Relaxed structures from a DFT study of the hcp Ru(0001) / B20 RhSi(001) junction

They can include metastable forms and reference structures, such as a clean host or a free molecule. Learned potentials proposed many of the starting structures, and made any amorphous part.

The stack (40 Rh, 69 Ru and 40 Si atoms), relaxed in r2SCAN under constraints:
149
Lattice="4.6833 0 0 0 18.8305 0 0 0 35" pbc="T T F"
Ru 1.56 0 6.5
Ru 3.902 1.345 6.5
Ru 1.56 2.69 6.5
Ru 3.902 4.035 6.5
Ru 1.56 5.38 6.5
Ru 3.902 6.725 6.5
Ru 1.56 8.07 6.5
Ru 3.902 9.415 6.5
Ru 1.56 10.76 6.5
Ru 3.902 12.105 6.5
Ru 1.56 13.45 6.5
Ru 3.902 14.795 6.5
Ru 1.56 16.14 6.5
Ru 3.902 17.485 6.5
Ru 0.001 0 8.634
Ru 2.343 1.345 8.634
Ru 0.001 2.69 8.634
Ru 2.343 4.035 8.634
Ru 0.001 5.38 8.634
Ru 2.343 6.725 8.634
Ru 0.001 8.07 8.634
Ru 2.343 9.415 8.634
Ru 0.001 10.76 8.634
Ru 2.343 12.105 8.634
Ru 0.001 13.45 8.634
Ru 2.343 14.795 8.634
Ru 0.001 16.14 8.634
Ru 2.343 17.485 8.634
Ru 3.902 4.038 10.75
Ru 1.564 13.458 10.75
Ru 3.907 14.799 10.748
Ru 3.905 1.338 10.759
Ru 1.546 2.694 10.774
Ru 1.55 5.373 10.776
Ru 3.909 6.728 10.763
Ru 1.552 8.076 10.767
Ru 3.904 9.428 10.761
Ru 1.562 10.762 10.773
Ru 3.902 12.103 10.766
Ru 1.56 16.152 10.772
Ru 3.892 17.482 10.753
Ru 1.55 18.82 10.762
Ru 2.335 1.322 12.857
Ru 4.66 2.686 12.917
Ru 2.348 4.022 12.905
Ru 4.664 5.378 12.936
Ru 2.351 6.726 12.866
Ru 0.002 8.104 12.912
Ru 2.36 9.413 12.919
Ru 0.002 10.782 12.926
Ru 2.36 12.146 12.905
Ru 0.012 13.451 12.861
Ru 2.329 14.845 12.865
Ru 0.015 16.136 12.887
Ru 2.318 17.457 12.905
Ru 4.681 18.775 12.916
Ru 3.895 1.269 14.926
Ru 3.945 14.8 14.945
Ru 1.509 0.005 15.029
Ru 1.546 2.597 14.977
Ru 1.581 5.396 14.989
Ru 3.91 6.786 14.982
Ru 1.543 8.013 15.003
Ru 1.669 10.82 14.974
Ru 1.543 13.621 14.958
Ru 3.91 4.016 15.06
Ru 3.941 9.465 15.06
Ru 3.924 12.171 15.067
Ru 3.95 17.359 15.083
Si 0.616 15.902 16.702
Si 2.054 3.945 16.895
Si 0.344 1.827 16.982
Si 0.325 6.014 16.972
Si 2.422 8.79 16.994
Si 0.595 11.139 16.961
Si 2.505 13.249 17.008
Si 2.379 17.874 16.972
Rh 2.677 1.423 17.319
Rh 2.941 15.654 17.338
Rh 2.66 6.419 17.425
Rh 3.033 10.962 17.497
Rh 0.093 13.463 17.636
Rh 0.066 8.416 17.724
Rh 0.003 18.227 17.694
Rh 4.281 3.934 17.914
Rh 0.778 10.863 19.307
Rh 0.844 15.631 19.254
Rh 0.785 1.491 19.382
Rh 0.704 6.138 19.412
Si 3.175 14.67 19.442
Si 3.134 0.57 19.466
Si 2.981 5.246 19.531
Si 3.103 9.913 19.551
Si 0.862 13.286 20.011
Si 0.852 17.968 20.047
Si 0.788 8.52 20.068
Si 0.79 3.812 20.171
Rh 3.145 17.079 20.246
Rh 3.066 7.631 20.278
Rh 3.122 12.354 20.253
Rh 3.081 2.93 20.363
Rh 4.135 14.722 21.645
Rh 4.097 0.578 21.702
Si 1.704 1.471 21.72
Rh 4.047 5.322 21.72
Si 1.677 6.207 21.728
Rh 4.114 10.024 21.689
Si 1.725 10.93 21.706
Si 1.735 15.63 21.659
Si 4.074 12.413 22.537
Si 4.063 17.092 22.532
Si 4.045 2.979 22.576
Rh 1.7 3.893 22.606
Si 4.051 7.692 22.551
Rh 1.732 8.603 22.581
Rh 1.754 13.315 22.565
Rh 1.738 17.985 22.575
Si 3.208 0.628 24.035
Rh 0.843 1.519 24.009
Si 3.208 5.335 24.035
Rh 0.843 6.226 24.009
Si 3.208 10.043 24.035
Rh 0.843 10.934 24.009
Si 3.208 14.751 24.035
Rh 0.843 15.642 24.009
Rh 3.184 2.953 24.922
Si 0.866 3.844 24.895
Rh 3.184 7.661 24.922
Si 0.866 8.552 24.895
Rh 3.184 12.369 24.922
Si 0.866 13.26 24.895
Rh 3.184 17.076 24.922
Si 0.866 17.967 24.895
Rh 4.095 0.599 26.344
Rh 4.095 5.307 26.344
Rh 4.095 10.015 26.344
Rh 4.095 14.722 26.344
Si 1.73 1.49 26.37
Si 1.73 6.198 26.37
Si 1.73 10.906 26.37
Si 1.73 15.613 26.37
Si 4.072 2.982 27.23
Si 4.072 7.689 27.23
Si 4.072 12.397 27.23
Si 4.072 17.105 27.23
Rh 1.753 3.873 27.256
Rh 1.753 8.58 27.256
Rh 1.753 13.288 27.256
Rh 1.753 17.996 27.256

One of the parted halves (70 Ru atoms), relaxed in r2SCAN with the first 28 atoms held:
70
Lattice="4.6833 0 0 0 18.8305 0 0 0 35" pbc="T T F"
Ru 1.56 0 6.5
Ru 3.902 1.345 6.5
Ru 1.56 2.69 6.5
Ru 3.902 4.035 6.5
Ru 1.56 5.38 6.5
Ru 3.902 6.725 6.5
Ru 1.56 8.07 6.5
Ru 3.902 9.415 6.5
Ru 1.56 10.76 6.5
Ru 3.902 12.105 6.5
Ru 1.56 13.45 6.5
Ru 3.902 14.795 6.5
Ru 1.56 16.14 6.5
Ru 3.902 17.485 6.5
Ru 0.001 0 8.634
Ru 2.343 1.345 8.634
Ru 0.001 2.69 8.634
Ru 2.343 4.035 8.634
Ru 0.001 5.38 8.634
Ru 2.343 6.725 8.634
Ru 0.001 8.07 8.634
Ru 2.343 9.415 8.634
Ru 0.001 10.76 8.634
Ru 2.343 12.105 8.634
Ru 0.001 13.45 8.634
Ru 2.343 14.795 8.634
Ru 0.001 16.14 8.634
Ru 2.343 17.485 8.634
Ru 1.56 0.005 10.768
Ru 3.901 1.349 10.768
Ru 1.56 2.695 10.768
Ru 3.901 4.04 10.768
Ru 1.56 5.384 10.768
Ru 3.902 6.73 10.768
Ru 1.56 8.075 10.768
Ru 3.902 9.42 10.768
Ru 1.56 10.765 10.768
Ru 3.901 12.11 10.768
Ru 1.56 13.455 10.768
Ru 3.901 14.8 10.768
Ru 1.56 16.145 10.768
Ru 3.902 17.49 10.768
Ru 0.001 0.001 12.918
Ru 2.342 1.346 12.918
Ru 0.001 2.691 12.918
Ru 2.343 4.036 12.918
Ru 0.001 5.381 12.919
Ru 2.342 6.726 12.918
Ru 0.001 8.072 12.918
Ru 2.343 9.416 12.918
Ru 0.001 10.762 12.918
Ru 2.343 12.106 12.918
Ru 0.001 13.452 12.918
Ru 2.343 14.796 12.918
Ru 0.001 16.141 12.918
Ru 2.343 17.487 12.919
Ru 1.558 0.003 14.975
Ru 3.902 1.347 14.974
Ru 1.558 2.693 14.974
Ru 3.903 4.037 14.974
Ru 1.558 5.382 14.974
Ru 3.903 6.728 14.974
Ru 1.558 8.072 14.974
Ru 3.902 9.419 14.974
Ru 1.558 10.762 14.974
Ru 3.902 12.108 14.974
Ru 1.558 13.453 14.974
Ru 3.902 14.798 14.974
Ru 1.558 16.143 14.974
Ru 3.902 17.488 14.974

One of the parted halves (40 Rh and 40 Si atoms), relaxed in r2SCAN with the first 32 atoms held:
80
Lattice="4.6833 0 0 0 18.8305 0 0 0 35" pbc="T T F"
Rh 3.125 0.875 24.059
Si 0.806 4.692 24.085
Rh 3.125 5.583 24.059
Si 0.806 9.4 24.085
Rh 3.125 10.291 24.059
Si 0.806 14.107 24.085
Rh 3.125 14.998 24.059
Si 0.806 18.815 24.085
Si 3.148 3.201 24.945
Si 3.148 7.908 24.945
Si 3.148 12.616 24.945
Si 3.148 17.324 24.945
Rh 0.783 2.31 24.971
Rh 0.783 7.017 24.971
Rh 0.783 11.725 24.971
Rh 0.783 16.433 24.971
Si 4.012 0.847 26.42
Rh 1.693 4.664 26.394
Si 4.012 5.555 26.42
Rh 1.693 9.371 26.394
Si 4.012 10.262 26.42
Rh 1.693 14.079 26.394
Si 4.012 14.97 26.42
Rh 1.693 18.787 26.394
Si 1.67 2.338 27.28
Rh 4.035 3.229 27.306
Si 1.67 7.046 27.28
Rh 4.035 7.937 27.306
Si 1.67 11.753 27.28
Rh 4.035 12.644 27.306
Si 1.67 16.461 27.28
Rh 4.035 17.352 27.306
Rh 1.681 0.046 17.184
Si 4.092 0.822 17.226
Rh 1.68 4.754 17.185
Si 4.09 5.53 17.226
Rh 1.682 9.462 17.185
Si 4.092 10.237 17.227
Rh 1.679 14.169 17.185
Si 4.089 14.945 17.226
Si 1.652 2.39 17.852
Si 1.653 7.098 17.853
Si 1.651 11.806 17.853
Si 1.651 16.513 17.853
Rh 4.017 3.19 17.987
Rh 4.018 7.898 17.988
Rh 4.016 12.606 17.987
Rh 4.016 17.313 17.988
Si 0.8 4.688 19.415
Si 0.801 9.396 19.415
Si 0.799 14.104 19.415
Si 0.801 18.811 19.414
Rh 3.138 0.871 19.451
Rh 3.137 5.579 19.451
Rh 3.138 10.287 19.451
Rh 3.137 14.994 19.451
Rh 0.793 2.312 20.293
Si 3.138 3.202 20.265
Rh 0.793 7.02 20.294
Si 3.139 7.91 20.265
Rh 0.792 11.728 20.294
Si 3.138 12.618 20.265
Rh 0.792 16.435 20.294
Si 3.138 17.326 20.266
Rh 1.667 4.667 21.749
Rh 1.667 9.375 21.749
Rh 1.666 14.082 21.749
Rh 1.666 18.79 21.748
Si 4.008 0.844 21.761
Si 4.008 5.551 21.761
Si 4.008 10.259 21.761
Si 4.007 14.967 21.761
Si 1.654 2.335 22.606
Rh 4.015 3.219 22.622
Si 1.654 7.043 22.606
Rh 4.015 7.927 22.622
Si 1.653 11.751 22.606
Rh 4.015 12.634 22.622
Si 1.654 16.458 22.606
Rh 4.015 17.342 22.622
